Relaxed crystal structures

Mn4Co4Ni4GeSi3 (P-43m), relaxed in r2SCAN:
{"group": "P-43m", "cell": {"a": 5.697}, "sites": [["Ge", "1a", 0, 0, 0], ["Si", "3c", 0, 0.5, 0.5], ["Mn", "1b", 0.5, 0.5, 0.5], ["Mn", "3d", 0.5, 0, 0], ["Co", "4e", 0.2527, 0.2527, 0.2527], ["Ni", "4e", 0.7469, 0.7469, 0.7469]]}

Mn4Co4Ni4GeSi3 (P4mm), relaxed in r2SCAN:
{"group": "P4mm", "cell": {"a": 5.723, "c": 5.551}, "sites": [["Ge", "1a", 0, 0, 0.008], ["Si", "1b", 0.5, 0.5, 0.0117], ["Si", "2c", 0.5, 0, 0.5028], ["Mn", "1a", 0, 0, 0.5065], ["Mn", "1b", 0.5, 0.5, 0.5032], ["Mn", "2c", 0.5, 0, 0.0087], ["Co", "4d", 0.2523, 0.2523, 0.2594], ["Ni", "4d", 0.2546, 0.2546, 0.7539]]}

Mn4Co4Ni4GeSi3 (Cmmm), relaxed in r2SCAN:
{"group": "Cmmm", "cell": {"a": 7.868, "b": 7.879, "c": 5.885}, "sites": [["Ge", "2a", 0, 0, 0], ["Si", "2b", 0.5, 0, 0], ["Si", "4f", 0.25, 0.25, 0.5], ["Mn", "2d", 0, 0, 0.5], ["Mn", "2c", 0.5, 0, 0.5], ["Mn", "4e", 0.25, 0.25, 0], ["Co", "8o", 0.2527, 0, 0.2528], ["Ni", "8n", 0, 0.2528, 0.2548]]}

MnCoRhSb (P4/nmm), relaxed in r2SCAN:
{"group": "P4/nmm", "origin": 2, "cell": {"a": 4.339, "c": 6.172}, "sites": [["Co", "2a", 0.75, 0.25, 0], ["Rh", "2b", 0.75, 0.25, 0.5], ["Mn", "2c", 0.25, 0.25, 0.233], ["Sb", "2c", 0.25, 0.25, 0.7605]]}

Mn4Co4Rh4SnSb3 (P4mm), relaxed in r2SCAN:
{"group": "P4mm", "cell": {"a": 6.117, "c": 6.174}, "sites": [["Sn", "1a", 0, 0, 0.0105], ["Sb", "1b", 0.5, 0.5, 0.0113], ["Sb", "2c", 0.5, 0, 0.4906], ["Mn", "1a", 0, 0, 0.4836], ["Mn", "1b", 0.5, 0.5, 0.4833], ["Mn", "2c", 0.5, 0, 0.0187], ["Co", "4d", 0.2514, 0.2514, 0.2524], ["Rh", "4d", 0.2514, 0.2514, 0.7494]]}

Mn4Co4Rh4SnSb3 (P4/mmm), relaxed in r2SCAN:
{"group": "P4/mmm", "cell": {"a": 4.334, "c": 12.288}, "sites": [["Sn", "1a", 0, 0, 0], ["Mn", "1c", 0.5, 0.5, 0], ["Rh", "4i", 0, 0.5, 0.1315], ["Mn", "2g", 0, 0, 0.2634], ["Sb", "2h", 0.5, 0.5, 0.262], ["Co", "4i", 0, 0.5, 0.38], ["Sb", "1b", 0, 0, 0.5], ["Mn", "1d", 0.5, 0.5, 0.5]]}

Mn4Co4Rh4SnSb3 (Cmmm), relaxed in r2SCAN:
{"group": "Cmmm", "cell": {"a": 8.706, "b": 8.702, "c": 6.152}, "sites": [["Sn", "2a", 0, 0, 0], ["Sb", "2b", 0.5, 0, 0], ["Sb", "4f", 0.25, 0.25, 0.5], ["Mn", "2d", 0, 0, 0.5], ["Mn", "2c", 0.5, 0, 0.5], ["Mn", "4e", 0.25, 0.25, 0], ["Co", "8o", 0.2516, 0, 0.2517], ["Rh", "8n", 0, 0.2514, 0.2514]]}

Mn4Co4Rh4SnSb3 (P-43m), relaxed in r2SCAN:
{"group": "P-43m", "cell": {"a": 6.156}, "sites": [["Sn", "1a", 0, 0, 0], ["Sb", "3c", 0, 0.5, 0.5], ["Mn", "1b", 0.5, 0.5, 0.5], ["Mn", "3d", 0.5, 0, 0], ["Co", "4e", 0.2509, 0.2509, 0.2509], ["Rh", "4e", 0.7481, 0.7481, 0.7481]]}

Mn2Co2NiRhSn2 (P-4m2), relaxed in r2SCAN:
{"group": "P-4m2", "cell": {"a": 4.301, "c": 6.093}, "sites": [["Rh", "1a", 0, 0, 0], ["Co", "1b", 0.5, 0.5, 0], ["Ni", "1c", 0.5, 0.5, 0.5], ["Co", "1d", 0, 0, 0.5], ["Mn", "2g", 0, 0.5, 0.255], ["Sn", "2g", 0, 0.5, 0.7458]]}

Mn2Co2NiRhSn2 (R3m), relaxed in r2SCAN:
{"group": "R3m", "cell": {"a": 4.3, "c": 21.111}, "sites": [["Sn", "3a", 0, 0, 0.999], ["Co", "3a", 0, 0, 0.1263], ["Mn", "3a", 0, 0, 0.2492], ["Rh", "3a", 0, 0, 0.3761], ["Sn", "3a", 0, 0, 0.5022], ["Co", "3a", 0, 0, 0.6251], ["Mn", "3a", 0, 0, 0.7525], ["Ni", "3a", 0, 0, 0.8753]]}
